Relaxed point defects in PtIn2O4 (P21/c)

Each is one defect in a periodic cell, named by the atoms that it adds and removes. Nearby atoms may have rearranged, and its site needn't be the most stable one. Unless it was free, the lattice is the bulk crystal's, which may come from another functional.

In in place of one O atom (In25O47Pt12, charge +1), loosely relaxed in r2SCAN+rVV10:
84
Lattice="0 -10.8097 0 0.5531 -5.4049 -9.5818 10.082 -5.4049 -0.0368" pbc="T T T"
Pt 10.631 -21.545 -9.588
Pt 3.956 -16.234 -9.59
Pt 7.26 -10.777 -9.592
Pt 7.077 -16.155 -9.489
O 4.792 -14.495 -8.957
O 1.218 -14.281 -9.007
O 7.997 -19.822 -8.945
O 7.966 -14.415 -8.869
O 4.572 -9.055 -8.898
O 1.35 -8.905 -8.858
In 1.639 -10.968 -8.632
In 3.052 -13.554 -8.229
In 9.562 -18.637 -8.089
In 6.328 -13.218 -8.07
In 9.666 -13.241 -8.11
In 6.245 -7.975 -8.139
O 4.599 -17.275 -7.954
O 7.98 -11.815 -7.977
In 2.925 -7.757 -8.033
O 4.572 -11.914 -7.948
O 1.218 -6.363 -7.917
O 7.563 -17.172 -7.795
O 6.282 -14.59 -6.454
O 9.701 -9.145 -6.47
O 2.99 -14.61 -6.43
O 9.618 -14.571 -6.448
O 3.007 -9.164 -6.406
O 6.324 -9.196 -6.422
In 4.668 -16.046 -6.217
In 4.603 -10.619 -6.212
In 7.991 -10.604 -6.244
In 1.274 -5.177 -6.184
In 7.952 -15.961 -6.142
In 1.251 -10.569 -5.993
O 6.259 -11.807 -5.596
O 9.67 -11.79 -5.553
O 2.965 -6.406 -5.583
O 9.629 -17.167 -5.476
O 2.925 -11.756 -5.389
O 6.275 -6.348 -5.353
Pt 3.654 -13.538 -4.785
Pt 6.94 -13.539 -4.818
Pt 0.332 -8.125 -4.818
Pt 3.698 -8.128 -4.792
Pt 7.011 -8.142 -4.781
Pt 0.278 -2.723 -4.767
O 7.758 -9.944 -4.187
O 4.386 -15.3 -4.125
O 1.008 -4.491 -4.097
O 7.731 -15.251 -4.027
O 4.364 -9.895 -4.049
O 1.001 -9.863 -3.927
In 9.43 -11.132 -3.363
In 6.039 -11.013 -3.386
In 2.722 -5.614 -3.393
In 9.356 -16.5 -3.294
In 2.686 -11.146 -3.26
O 1.233 -7.109 -3.334
In 6.035 -5.627 -3.298
O 4.356 -12.505 -3.163
O 7.557 -12.48 -3.217
O 4.353 -7.057 -3.153
O 0.936 -12.509 -3.113
O 7.673 -7.075 -3.148
O 9.323 -9.659 -1.782
O 6.087 -9.761 -1.65
In 1.089 -8.46 -1.67
O 9.383 -15.183 -1.648
O 9.589 -12.505 -1.631
O 2.777 -9.794 -1.64
O 2.707 -4.4 -1.628
O 6.007 -4.323 -1.623
In 7.713 -13.729 -1.499
In 4.42 -8.356 -1.506
In 4.313 -13.708 -1.432
In 7.711 -8.297 -1.424
In 0.925 -2.97 -1.395
O 2.617 -12.545 -0.737
O 5.953 -12.549 -0.655
O 2.696 -7.22 -0.705
O 5.995 -7.136 -0.692
O 9.365 -7.114 -0.646
Pt 8.967 -11.307 -0.217
Pt 3.448 -5.454 -0.025

In in place of one O atom (In25O47Pt12, charge +3), loosely relaxed in r2SCAN+rVV10:
84
Lattice="0 -10.8097 0 0.5531 -5.4049 -9.5818 10.082 -5.4049 -0.0368" pbc="T T T"
Pt 10.631 -16.239 -9.617
O 4.644 -9.036 -8.979
O 7.982 -19.82 -8.935
O 7.989 -14.484 -8.927
O 1.261 -9.025 -8.944
O 4.636 -14.424 -8.831
In 2.238 -15.14 -8.552
In 9.643 -13.324 -8.226
In 2.946 -7.92 -8.215
In 6.273 -7.886 -8.205
In 9.547 -18.639 -8.069
In 6.365 -13.292 -8.144
O 7.887 -17.24 -7.98
O 8.007 -11.853 -7.975
O 4.859 -11.686 -8.002
O 1.186 -6.39 -7.973
O 4.593 -17.285 -7.947
O 1.13 -11.848 -7.922
In 3.064 -12.711 -7.83
O 2.875 -14.628 -6.564
O 9.66 -14.539 -6.472
O 9.745 -9.215 -6.482
O 2.941 -9.122 -6.465
O 6.355 -9.117 -6.48
O 6.303 -14.544 -6.433
In 7.956 -15.97 -6.276
In 7.946 -10.58 -6.268
In 4.64 -15.972 -6.213
In 1.228 -10.514 -6.214
In 4.682 -10.453 -6.245
In 1.137 -5.407 -6.017
O 2.968 -11.806 -5.811
O 9.647 -17.175 -5.581
O 6.259 -11.731 -5.493
O 2.952 -6.319 -5.467
O 6.256 -6.323 -5.495
O 9.491 -11.803 -5.42
Pt 3.604 -13.524 -4.886
Pt 0.306 -13.528 -4.822
Pt 6.982 -13.504 -4.801
Pt 10.328 -13.533 -4.809
Pt 3.607 -8.108 -4.794
Pt 6.99 -8.086 -4.827
O 7.714 -15.282 -4.167
O 4.279 -9.918 -4.155
O 1.014 -9.891 -4.084
O 7.701 -9.841 -4.117
O 0.979 -4.478 -4.061
O 4.306 -15.216 -4.022
In 9.345 -16.484 -3.445
In 5.993 -11.025 -3.389
In 6.018 -5.622 -3.369
O 4.273 -12.493 -3.267
In 2.644 -11.074 -3.33
In 9.322 -11.023 -3.342
In 2.65 -5.637 -3.308
O 0.957 -12.464 -3.185
O 7.65 -12.443 -3.155
O 4.284 -7.056 -3.151
O 7.651 -7.058 -3.195
O 0.921 -7.05 -3.154
O 9.324 -15.129 -1.797
O 2.789 -9.769 -1.656
O 5.983 -9.76 -1.677
O 9.404 -9.781 -1.657
O 6.064 -4.367 -1.662
In 4.347 -13.816 -1.587
O 2.616 -4.363 -1.624
In 7.674 -13.689 -1.455
In 0.975 -8.367 -1.545
In 7.667 -8.385 -1.53
In 0.955 -2.917 -1.481
In 4.335 -8.249 -1.398
O 2.711 -12.555 -0.769
O 5.916 -12.56 -0.757
O 9.295 -7.193 -0.796
O 6.04 -7.167 -0.706
O 9.437 -12.68 -0.596
O 2.582 -7.211 -0.58
Pt 3.584 -10.862 -0.077
Pt 6.676 -10.811 -0.054
Pt 9.858 -5.335 -0.13
Pt 3.381 -5.387 -0.031
Pt 6.765 -5.401 -0.032

In in place of one O atom (In25O47Pt12, charge -1), loosely relaxed in r2SCAN+rVV10:
84
Lattice="0 -10.8097 0 0.5531 -5.4049 -9.5818 10.082 -5.4049 -0.0368" pbc="T T T"
Pt 3.945 -16.267 -9.576
Pt 7.269 -16.229 -9.594
O 4.814 -14.532 -9.004
O 1.207 -14.45 -8.993
O 1.152 -9.086 -8.971
O 8.03 -19.833 -8.901
O 7.998 -14.446 -8.928
O 4.62 -9.075 -8.921
In 9.675 -18.552 -8.258
In 3.101 -13.66 -8.195
In 9.656 -13.265 -8.16
In 6.29 -7.928 -8.167
In 6.366 -13.275 -8.134
In 1.954 -11.338 -8.106
In 2.893 -7.904 -8.131
O 4.824 -11.824 -8.02
O 8.003 -11.829 -8.003
O 4.593 -17.318 -7.94
O 7.821 -17.256 -7.904
O 1.239 -6.454 -7.943
O 6.289 -14.591 -6.461
O 6.306 -9.158 -6.453
O 9.726 -9.075 -6.523
O 9.464 -14.414 -6.389
O 3.135 -9.045 -6.374
O 3.044 -14.669 -6.344
In 4.605 -10.632 -6.253
In 7.999 -10.515 -6.339
In 4.643 -16.079 -6.197
In 7.966 -15.972 -6.218
In 1.27 -5.151 -6.242
In 1.195 -10.315 -5.91
O 6.288 -11.756 -5.58
O 9.635 -11.708 -5.58
O 2.912 -6.37 -5.481
O 9.609 -17.071 -5.378
O 6.309 -6.322 -5.437
O 2.977 -11.731 -5.313
Pt 0.299 -13.474 -4.8
Pt 6.952 -13.512 -4.828
Pt 10.291 -13.433 -4.786
Pt 3.74 -8.058 -4.758
Pt 7.009 -8.11 -4.829
Pt 3.684 -13.525 -4.728
O 7.726 -9.901 -4.24
O 4.384 -15.311 -4.085
O 1.017 -4.456 -4.143
O 7.704 -15.225 -4.014
O 4.405 -9.815 -3.992
O 0.95 -9.737 -3.833
In 6.047 -11.024 -3.421
In 9.365 -11.038 -3.413
In 2.678 -5.645 -3.356
In 9.345 -16.492 -3.277
In 2.689 -11.047 -3.281
In 6.034 -5.619 -3.33
O 7.626 -12.453 -3.232
O 7.653 -7.063 -3.184
O 0.99 -7.002 -3.182
O 0.972 -12.46 -3.133
O 4.354 -12.45 -3.108
O 4.394 -7.009 -3.13
O 9.321 -9.598 -1.921
O 6.114 -9.794 -1.681
O 9.361 -15.189 -1.646
In 7.647 -13.793 -1.555
O 2.716 -9.806 -1.596
In 4.416 -8.404 -1.553
O 2.694 -4.379 -1.642
O 5.977 -4.35 -1.631
In 0.999 -8.344 -1.52
In 7.688 -8.301 -1.471
In 0.936 -2.975 -1.463
In 4.306 -13.715 -1.434
O 9.286 -12.586 -1.104
O 2.772 -7.187 -0.906
O 9.34 -7.164 -0.758
O 5.996 -12.596 -0.692
O 6.009 -7.15 -0.721
O 2.584 -1.794 -0.654
Pt 9.638 -10.864 -0.151
Pt 3.478 -5.465 -0.071
Pt 6.744 -5.386 -0.033
Pt 10.045 -5.406 -0.045

In in place of one O atom (In25O47Pt12, charge -3), loosely relaxed in r2SCAN+rVV10:
84
Lattice="0 -10.8097 0 0.5531 -5.4049 -9.5818 10.082 -5.4049 -0.0368" pbc="T T T"
Pt 7.316 -16.193 -9.601
Pt 10.568 -16.209 -9.562
Pt 3.942 -10.815 -9.591
Pt 7.074 -10.772 -9.571
Pt 9.736 -10.834 -9.584
O 4.728 -14.458 -9.058
O 1.194 -8.943 -8.989
In 1.899 -15.536 -8.869
O 8.126 -14.415 -8.935
O 7.671 -8.967 -8.937
O 4.638 -9.275 -8.446
In 9.634 -19.083 -8.249
In 6.325 -13.422 -8.204
In 9.758 -12.996 -8.076
In 2.972 -8.053 -8.107
O 7.984 -17.281 -7.984
In 2.874 -13.15 -8.023
O 4.606 -11.95 -8.015
In 6.233 -7.769 -8.048
O 4.6 -17.261 -7.887
O 1.017 -11.899 -7.892
O 7.541 -11.768 -7.871
O 1.633 -6.618 -7.525
O 6.321 -14.601 -6.452
O 9.702 -14.538 -6.525
In 4.664 -10.532 -6.409
O 6.382 -9.145 -6.425
In 8.033 -16.006 -6.305
O 3.016 -14.595 -6.337
O 2.864 -9.219 -6.34
O 9.653 -9.145 -6.296
In 4.608 -15.989 -6.17
In 1.205 -10.626 -6.214
In 7.969 -10.58 -6.21
In 1.275 -5.214 -5.993
O 2.978 -11.82 -5.682
O 6.274 -6.373 -5.601
O 9.593 -11.76 -5.479
O 9.636 -17.154 -5.397
O 6.248 -11.719 -5.438
O 2.995 -6.264 -5.208
Pt 3.698 -13.503 -4.776
Pt 6.994 -13.511 -4.834
Pt 10.329 -13.537 -4.832
Pt 3.673 -8.108 -4.795
Pt 6.992 -8.094 -4.815
Pt 0.326 -2.692 -4.698
O 7.745 -15.306 -4.258
O 4.422 -9.896 -4.285
O 1.005 -9.879 -4.093
O 7.751 -9.823 -4.073
O 1.039 -4.466 -3.96
O 4.348 -15.166 -3.82
In 2.736 -10.994 -3.513
In 6.03 -10.983 -3.384
In 6.071 -5.569 -3.432
In 9.398 -16.514 -3.266
In 9.371 -11.029 -3.332
O 4.515 -7.082 -3.253
O 1.205 -12.438 -3.183
O 4.374 -12.387 -3.183
O 7.65 -12.422 -3.197
O 0.861 -7.083 -3.165
O 7.578 -7.036 -3.211
In 2.687 -5.76 -3.124
O 9.194 -14.932 -1.908
O 3.104 -9.95 -1.752
In 4.381 -13.819 -1.661
O 6.127 -9.739 -1.672
O 6.06 -4.346 -1.689
O 9.444 -9.779 -1.648
O 2.675 -4.301 -1.568
In 0.967 -8.374 -1.476
In 4.405 -8.289 -1.528
In 7.757 -8.327 -1.492
In 1.015 -2.884 -1.476
In 7.628 -13.618 -1.449
O 9.393 -7.028 -1.408
O 2.757 -6.922 -1.188
O 5.877 -12.498 -0.739
O 6.038 -7.185 -0.709
O 9.354 -12.596 -0.595
O 2.836 -1.891 -0.605
Pt 3.615 -10.91 -0.06

In in place of one O atom (In25O47Pt12, charge +2, atomic moments summing to 0.9 μB), loosely relaxed in r2SCAN+rVV10:
84
Lattice="0 -10.8097 0 0.5531 -5.4049 -9.5818 10.082 -5.4049 -0.0368" pbc="T T T"
Pt 10.619 -16.22 -9.616
O 4.635 -9.035 -8.951
O 7.965 -19.817 -8.93
O 7.994 -14.494 -8.917
O 4.689 -14.429 -8.888
O 1.269 -9.02 -8.932
In 2.188 -15.126 -8.565
In 6.365 -13.295 -8.154
In 9.648 -13.307 -8.238
In 2.937 -7.902 -8.197
In 6.27 -7.879 -8.186
In 9.579 -18.674 -8.1
O 7.906 -17.255 -7.984
O 8 -11.852 -7.976
O 4.823 -11.712 -8
O 1.19 -6.371 -7.967
O 4.591 -17.279 -7.944
O 1.091 -11.793 -7.908
In 3.016 -12.731 -7.831
O 2.915 -14.664 -6.464
O 9.659 -14.532 -6.483
O 9.737 -9.208 -6.472
O 2.948 -9.128 -6.456
O 6.35 -9.128 -6.476
O 6.305 -14.549 -6.44
In 7.965 -15.975 -6.292
In 7.953 -10.577 -6.27
In 4.678 -10.476 -6.251
In 4.637 -15.981 -6.203
In 1.227 -10.506 -6.206
In 1.171 -5.383 -6.02
O 2.96 -11.813 -5.782
O 9.644 -17.161 -5.546
O 6.267 -11.733 -5.5
O 6.26 -6.332 -5.513
O 9.513 -11.791 -5.439
O 2.959 -6.342 -5.437
Pt 0.297 -13.525 -4.807
Pt 3.617 -13.532 -4.844
Pt 6.983 -13.508 -4.812
Pt 10.325 -13.528 -4.82
Pt 3.628 -8.119 -4.789
Pt 6.99 -8.09 -4.83
O 7.709 -15.288 -4.19
O 4.295 -9.931 -4.161
O 1.019 -9.88 -4.081
O 7.702 -9.843 -4.116
O 0.986 -4.48 -4.056
O 4.313 -15.223 -3.98
In 9.343 -16.47 -3.437
In 5.996 -11.029 -3.392
In 9.33 -11.031 -3.358
In 6.03 -5.621 -3.371
In 2.649 -11.079 -3.341
In 2.653 -5.661 -3.283
O 0.954 -12.456 -3.177
O 4.288 -12.476 -3.226
O 7.648 -12.442 -3.165
O 0.917 -7.059 -3.166
O 4.316 -7.062 -3.16
O 7.653 -7.058 -3.199
O 9.291 -15.062 -1.85
O 2.789 -9.776 -1.663
O 5.991 -9.771 -1.676
O 9.41 -9.797 -1.68
O 6.069 -4.363 -1.662
In 4.34 -13.821 -1.566
O 2.611 -4.358 -1.62
In 7.663 -13.667 -1.452
In 0.976 -8.365 -1.546
In 7.671 -8.403 -1.541
In 0.947 -2.915 -1.474
In 4.349 -8.254 -1.409
O 2.696 -12.558 -0.755
O 9.28 -7.257 -0.801
O 5.908 -12.562 -0.742
O 2.61 -7.17 -0.691
O 6.054 -7.167 -0.713
O 9.435 -12.659 -0.606
Pt 9.786 -16.124 -0.179
Pt 3.553 -10.853 -0.062
Pt 6.686 -10.818 -0.048
Pt 3.372 -5.383 -0.031
Pt 6.764 -5.399 -0.034

In in place of one O atom (In25O47Pt12, charge -2, atomic moments summing to 0.8 μB), loosely relaxed in r2SCAN+rVV10:
84
Lattice="0 -10.8097 0 0.5531 -5.4049 -9.5818 10.082 -5.4049 -0.0368" pbc="T T T"
Pt 10.58 -16.202 -9.558
Pt 3.931 -10.827 -9.581
Pt 7.093 -10.779 -9.575
Pt 9.755 -10.817 -9.596
O 4.715 -14.454 -9.053
O 1.188 -8.927 -8.982
O 8.124 -14.423 -8.945
O 7.687 -8.969 -8.945
In 1.898 -15.556 -8.816
O 4.638 -9.276 -8.477
In 9.626 -19.058 -8.232
In 6.33 -13.425 -8.205
In 9.745 -12.988 -8.084
In 2.975 -8.047 -8.113
In 6.234 -7.774 -8.065
O 7.986 -17.283 -7.99
In 2.877 -13.123 -8.024
O 4.624 -11.947 -8.01
O 4.607 -17.25 -7.912
O 1.016 -11.894 -7.886
O 7.571 -11.782 -7.875
O 1.651 -6.58 -7.519
O 9.699 -14.529 -6.525
O 2.985 -14.622 -6.374
O 6.324 -14.601 -6.449
In 4.663 -10.534 -6.401
O 6.376 -9.147 -6.437
In 8.036 -16.011 -6.302
O 2.876 -9.209 -6.344
O 9.689 -9.169 -6.305
In 4.615 -15.983 -6.18
In 1.207 -10.613 -6.215
In 7.966 -10.579 -6.212
In 1.27 -5.253 -5.932
O 2.972 -11.825 -5.702
O 6.273 -6.371 -5.603
O 9.576 -11.765 -5.46
O 9.643 -17.16 -5.407
O 6.249 -11.725 -5.439
O 3.017 -6.262 -5.202
Pt 3.676 -13.515 -4.798
Pt 6.995 -13.517 -4.828
Pt 10.325 -13.539 -4.829
Pt 3.678 -8.108 -4.786
Pt 6.987 -8.098 -4.823
Pt 0.335 -2.697 -4.703
O 4.41 -9.9 -4.263
O 7.752 -15.309 -4.244
O 1.004 -9.879 -4.096
O 7.747 -9.826 -4.074
O 1.041 -4.465 -3.936
O 4.341 -15.157 -3.811
In 2.726 -10.992 -3.506
In 6.029 -10.998 -3.39
In 6.068 -5.572 -3.435
In 9.399 -16.52 -3.273
In 9.364 -11.03 -3.323
O 1.197 -12.437 -3.186
O 4.349 -12.399 -3.206
O 7.653 -12.433 -3.188
O 0.87 -7.085 -3.165
O 4.509 -7.083 -3.239
O 7.576 -7.042 -3.219
In 2.698 -5.755 -3.114
O 9.278 -14.912 -1.908
In 4.384 -13.823 -1.669
O 2.954 -9.882 -1.729
O 6.103 -9.75 -1.677
O 6.077 -4.348 -1.69
O 9.445 -9.778 -1.643
O 2.677 -4.306 -1.552
In 0.99 -8.336 -1.468
In 4.407 -8.3 -1.525
In 7.75 -8.332 -1.501
In 1.01 -2.88 -1.478
In 7.65 -13.629 -1.447
O 9.384 -7.021 -1.41
O 2.742 -6.948 -1.181
O 5.881 -12.507 -0.75
O 6.037 -7.189 -0.709
O 9.385 -12.599 -0.595
O 2.829 -1.883 -0.616
Pt 3.599 -10.897 -0.077
Pt 6.761 -10.795 -0.029

In in place of one Pt atom (In25O48Pt11, charge +1), loosely relaxed in r2SCAN+rVV10:
84
Lattice="0 -10.8097 0 0.5531 -5.4049 -9.5818 10.082 -5.4049 -0.0368" pbc="T T T"
In 10.106 -10.691 -9.465
O 8.188 -19.906 -8.957
O 4.647 -14.453 -8.909
O 7.975 -14.456 -8.935
O 1.213 -14.446 -8.874
O 1.345 -9.046 -8.925
O 4.642 -9.033 -8.918
In 9.695 -13.431 -8.198
In 6.313 -13.276 -8.165
In 6.31 -7.913 -8.162
In 9.693 -18.533 -8.059
In 2.946 -13.312 -8.149
In 2.922 -7.827 -8.141
O 4.594 -17.26 -7.969
O 7.915 -17.269 -7.986
O 4.618 -11.862 -7.965
O 1.321 -11.817 -7.961
O 8.052 -11.83 -7.994
O 1.105 -6.452 -7.913
O 6.33 -14.555 -6.471
O 9.686 -14.588 -6.453
O 6.358 -9.178 -6.475
O 9.693 -9.183 -6.486
O 2.983 -9.137 -6.458
O 2.964 -14.567 -6.436
In 4.622 -15.981 -6.263
In 7.964 -15.995 -6.275
In 4.619 -10.577 -6.262
In 1.293 -10.572 -6.245
In 7.995 -10.608 -6.21
In 1.267 -5.199 -6.193
O 9.655 -17.214 -5.665
O 2.935 -11.748 -5.494
O 6.279 -11.747 -5.519
O 6.268 -6.351 -5.529
O 2.933 -6.341 -5.496
O 9.643 -11.737 -5.446
Pt 3.651 -13.513 -4.801
Pt 7.001 -13.514 -4.834
Pt 0.282 -8.119 -4.78
Pt 3.65 -8.106 -4.807
Pt 7.006 -8.106 -4.831
Pt 0.286 -2.719 -4.809
O 7.721 -15.297 -4.173
O 0.999 -9.91 -4.153
O 4.367 -15.283 -4.113
O 4.36 -9.873 -4.117
O 7.731 -9.857 -4.101
O 1.01 -4.453 -4.041
In 9.38 -16.443 -3.437
In 2.662 -11.039 -3.362
In 6.017 -11.02 -3.386
In 9.391 -11.049 -3.352
In 6.02 -5.631 -3.388
In 2.674 -5.642 -3.344
O 0.94 -12.457 -3.17
O 4.322 -12.458 -3.16
O 7.656 -12.445 -3.197
O 4.323 -7.067 -3.16
O 7.675 -7.05 -3.196
O 0.966 -7.073 -3.144
O 9.402 -15.109 -1.771
O 6.031 -9.756 -1.664
O 9.409 -9.774 -1.664
O 6.089 -4.355 -1.667
O 2.639 -9.771 -1.642
O 2.708 -4.355 -1.645
In 4.332 -13.727 -1.456
In 7.715 -13.684 -1.505
In 7.701 -8.357 -1.508
In 4.326 -8.342 -1.461
In 0.981 -2.946 -1.486
In 0.966 -8.315 -1.415
O 2.597 -12.553 -0.705
O 6.007 -12.614 -0.67
O 9.356 -12.546 -0.71
O 2.649 -7.175 -0.688
O 6.011 -7.159 -0.713
O 9.341 -7.191 -0.739
Pt 3.344 -10.804 -0.014
Pt 6.701 -10.818 -0.034
Pt 0.038 -5.397 -0.006
Pt 3.384 -5.405 -0.012
Pt 6.755 -5.407 -0.046
